Relaxed structures: I4/mmm RbAgO(100) on P63/mmc WSe2(0001)

1 cell of RbAgO(100) on 6 of WSe2(0001), with [001] along [1-100]; the film is strained by −0.5% and −0.7% in the plane and +0.5% along its normal. The learned potential PET-MAD placed the film on the substrate, for up to three pairs of terminations. DFT then relaxed up to 6 Å on each side of the interface, with the rest of the substrate held and the rest of the film rigid, and the same atoms of each slab alone.

The interface (16 Ag, 16 O, 16 Rb, 48 Se and 24 W atoms), relaxed in r2SCAN+rVV10:
120
Lattice="0 5.7146 0 -9.8979 0 0 0 0 60.48" pbc="T T F"
Se -8.242 0.946 6.553
Se -4.942 0.946 6.553
Se -1.643 0.946 6.553
Se -9.892 3.803 6.553
Se -6.592 3.803 6.553
Se -3.293 3.803 6.553
W -9.894 1.898 8.217
W -6.595 1.898 8.217
W -3.296 1.898 8.217
W -8.245 4.755 8.217
W -4.945 4.755 8.217
W -1.646 4.755 8.217
Se -8.245 0.945 9.877
Se -4.945 0.945 9.877
Se -1.646 0.945 9.877
Se -9.894 3.803 9.877
Se -6.595 3.803 9.877
Se -3.296 3.803 9.877
Se -6.599 1.905 13.193
Se -3.299 1.905 13.193
Se 0 1.905 13.193
Se -8.248 4.762 13.193
Se -4.949 4.762 13.193
Se -1.65 4.762 13.193
W -8.248 0.952 14.859
W -4.949 0.952 14.859
W -1.65 0.952 14.859
W -6.599 3.81 14.859
W -3.299 3.81 14.859
W 0 3.81 14.859
Se -6.599 1.905 16.525
Se -3.299 1.905 16.525
Se 0 1.905 16.525
Se -8.248 4.762 16.525
Se -4.949 4.762 16.525
Se -1.65 4.762 16.525
Se -8.248 0.952 19.735
Se -4.949 0.952 19.735
Se -1.65 0.952 19.735
Se -6.599 3.81 19.735
Se -3.299 3.81 19.735
Se 0 3.81 19.735
W -6.599 1.905 21.401
W -3.299 1.905 21.401
W 0 1.905 21.401
W -8.248 4.762 21.401
W -4.949 4.762 21.401
W -1.65 4.762 21.401
Se -8.248 0.952 23.067
Se -4.949 0.952 23.067
Se -1.65 0.952 23.067
Se -6.599 3.81 23.067
Se -3.299 3.81 23.067
Se 0 3.81 23.067
Se -6.615 1.904 26.363
Se -3.319 1.905 26.36
Se -0.013 1.905 26.359
Se -8.262 4.762 26.361
Se -4.968 4.762 26.361
Se -1.666 4.764 26.354
W -8.262 0.95 28.03
W -4.968 0.95 28.03
W -1.666 0.953 28.024
W -6.615 3.809 28.03
W -3.315 3.812 28.023
W -0.018 3.812 28.023
Se -6.615 1.904 29.697
Se -3.317 1.903 29.689
Se -0.016 1.903 29.689
Se -8.268 4.76 29.697
Se -4.963 4.76 29.697
Se -1.666 4.776 29.686
Rb -1.672 3.034 32.665
O -1.672 0.19 32.832
Ag -3.121 0.195 34.26
Ag -0.224 0.189 34.262
O -8.716 0.189 35.733
O -4.529 0.201 35.73
Rb -8.472 3.047 35.738
Rb -4.779 3.057 35.733
Ag -3.112 0.202 37.192
Ag -0.236 0.193 37.193
Rb -6.622 0.195 37.484
O -6.622 3.052 37.785
O -1.675 0.199 38.646
Rb -1.674 3.055 38.837
Ag -5.171 3.032 39.24
Ag -8.073 3.075 39.242
Rb -9.737 0.224 40.695
Rb -3.511 0.17 40.697
O -3.732 3.014 40.695
O -9.512 3.096 40.696
Ag -5.173 3.031 42.15
Ag -8.078 3.083 42.154
Rb -1.676 3.053 42.575
O -1.673 0.194 42.809
O -6.624 3.057 43.592
Rb -6.623 0.197 43.828
Ag -0.222 0.175 44.25
Ag -3.124 0.217 44.252
O -8.681 0.156 45.705
O -4.563 0.239 45.706
Rb -8.46 3.027 45.707
Rb -4.788 3.081 45.705
Ag -3.129 0.226 47.164
Ag -0.224 0.174 47.159
Rb -6.625 0.195 47.585
O -6.621 3.054 47.749
O -1.676 0.198 48.618
Rb -1.668 3.053 48.904
Ag -5.172 3.038 49.19
Ag -8.066 3.072 49.195
O -3.752 3.025 50.648
Rb -9.74 0.218 50.685
Rb -3.516 0.174 50.676
O -9.484 3.077 50.656
Ag -5.156 3.05 52.125
Ag -8.079 3.077 52.129
O -6.616 3.073 53.544
Rb -6.626 0.209 53.906

The strained slab of I4/mmm RbAgO(100) alone (16 Ag, 16 O and 16 Rb atoms), relaxed in r2SCAN+rVV10:
48
Lattice="0 5.7146 0 -9.8979 0 0 0 0 34.56" pbc="T T F"
Rb -1.669 3.066 6.523
O -1.668 0.211 6.904
Ag -3.107 0.208 8.345
Ag -0.231 0.201 8.348
O -8.715 0.191 9.812
O -4.524 0.203 9.807
Rb -8.487 3.05 9.839
Rb -4.764 3.06 9.831
Ag -3.109 0.203 11.272
Ag -0.235 0.194 11.274
Rb -6.618 0.196 11.565
O -6.621 3.053 11.868
O -1.673 0.199 12.727
Rb -1.672 3.056 12.921
Ag -5.169 3.033 13.323
Ag -8.071 3.075 13.324
Rb -9.736 0.224 14.777
Rb -3.51 0.171 14.78
O -3.731 3.014 14.777
O -9.511 3.097 14.779
Ag -5.171 3.032 16.232
Ag -8.076 3.084 16.236
Rb -1.675 3.053 16.658
O -1.671 0.194 16.892
O -6.623 3.057 17.674
Rb -6.622 0.198 17.91
Ag -3.122 0.218 18.334
Ag -0.22 0.175 18.332
O -8.68 0.157 19.787
O -4.562 0.24 19.789
Rb -8.459 3.028 19.789
Rb -4.787 3.082 19.787
Ag -3.127 0.227 21.246
Ag -0.222 0.175 21.242
Rb -6.624 0.196 21.667
O -6.62 3.054 21.831
O -1.674 0.199 22.701
Rb -1.667 3.054 22.987
Ag -5.17 3.039 23.273
Ag -8.065 3.073 23.278
O -3.75 3.026 24.73
O -9.483 3.078 24.738
Rb -9.738 0.218 24.767
Rb -3.514 0.174 24.759
Ag -8.078 3.078 26.211
Ag -5.154 3.05 26.207
O -6.615 3.074 27.626
Rb -6.625 0.21 27.989
